Relaxed crystal structures

GeSe2 (P42/nmc), relaxed in r2SCAN+rVV10:
{"group": "P4_2/nmc", "origin": 1, "cell": {"a": 7.483, "c": 11.177}, "sites": [["Ge", "8g", 0, 0.2475, 0.1155], ["Se", "8f", 0.2646, 0.2646, 0], ["Se", "4c", 0, 0, 0.2505], ["Se", "4d", 0, 0.5, 0.2455]]}

TeSe2 (Pbca), relaxed in r2SCAN+rVV10:
{"group": "Pbca", "cell": {"a": 6.217, "b": 6.31, "c": 9.517}, "sites": [["Te", "4a", 0, 0, 0], ["Se", "8c", 0.0778, 0.0821, 0.4003]]}

SbSe2 (C2/m), relaxed in r2SCAN+rVV10:
{"group": "C2/m", "cell": {"a": 14.396, "b": 4.039, "c": 6.598, "beta": 121.7}, "sites": [["Sb", "4i", 0.7275, 0, 0.2236], ["Se", "4i", 0.628, 0, 0.7665], ["Se", "4i", 0.0784, 0, 0.1978]]}

SbSe2 (C2/m), relaxed in r2SCAN+rVV10:
{"group": "C2/m", "cell": {"a": 14.499, "b": 4.066, "c": 12.286, "beta": 117.84}, "sites": [["Sb", "4i", 0.7209, 0, 0.1187], ["Sb", "4i", 0.622, 0, 0.3805], ["Se", "4i", 0.0706, 0, 0.1004], ["Se", "4i", 0.3608, 0, 0.1189], ["Se", "4i", 0.9881, 0, 0.3984], ["Se", "4i", 0.267, 0, 0.3826]]}
